Relaxed point defects in HgCdTe2 (R3m)

Each is one defect in a periodic cell, named by the atoms that it adds and removes. Nearby atoms may have rearranged, and its site needn't be the most stable one. Unless it was free, the lattice is the bulk crystal's, which may come from another functional.

One interstitial Zn atom (Cd16Hg16Te32Zn), relaxed in r2SCAN+rVV10 with the lattice free:
65
Lattice="-9.2636 -5.3484 -7.5501 0 -10.6967 7.5501 -18.5273 -10.6967 7.5501" pbc="T T T"
Te -16.199 -9.354 -4.644
Te -11.571 -9.361 -4.642
Te -9.25 -5.342 -4.642
Cd -18.525 -10.697 -3.761
Cd -4.691 -2.71 -3.79
Cd -13.893 -10.701 -3.732
Cd -9.248 -10.701 -3.732
Cd -11.571 -6.682 -3.746
Cd -6.929 -6.684 -3.732
Zn -2.307 -1.333 -1.824
Te -25.404 -14.668 -0.946
Te -20.834 -14.713 -0.932
Te -16.264 -14.668 -0.946
Te -18.511 -10.689 -0.932
Te -13.876 -10.691 -0.911
Te -9.265 -10.691 -0.911
Te -11.571 -6.682 -0.92
Te -6.946 -6.673 -0.911
Te -4.579 -2.645 -0.922
Hg -20.834 -12.03 -0.016
Hg -16.197 -11.998 0.004
Hg -6.944 -11.998 0.004
Hg -13.882 -8.016 0.018
Hg -9.259 -8.016 0.018
Hg -4.653 -8.03 0.004
Hg -27.645 -15.962 0.101
Hg -14.024 -15.962 0.101
Hg -11.571 -12.032 0.071
Hg -6.937 -4.006 0.071
Te -23.151 -16.062 2.849
Te -18.518 -16.062 2.849
Te -16.184 -12.02 2.849
Te -6.957 -12.02 2.849
Te -4.64 -8.008 2.849
Te -25.469 -20.051 2.906
Te -20.834 -20.058 2.857
Te -13.891 -16.039 2.909
Te -20.834 -12.03 2.887
Te -11.571 -12.034 2.906
Te -13.881 -8.016 2.857
Te -9.26 -8.016 2.857
Cd -23.143 -21.394 3.789
Cd -20.834 -17.387 3.776
Cd -16.212 -17.38 3.818
Cd -18.45 -13.407 3.76
Cd -13.89 -13.357 3.818
Cd -9.251 -13.357 3.818
Cd -16.195 -9.351 3.776
Cd -6.946 -9.351 3.776
Cd -11.571 -9.348 3.789
Cd -2.307 -9.277 3.76
Te -23.157 -21.385 6.618
Te -20.834 -17.45 6.604
Te -16.195 -17.37 6.639
Te -13.89 -13.377 6.639
Te -9.251 -13.377 6.639
Te -18.562 -13.342 6.628
Te -2.307 -9.406 6.628
Hg -18.488 -18.727 7.555
Hg -16.204 -14.703 7.621
Hg -11.571 -14.709 7.568
Hg -13.862 -10.714 7.555
Hg -9.279 -10.714 7.555
Hg -20.834 -14.863 7.652
Te -18.501 -18.705 10.399
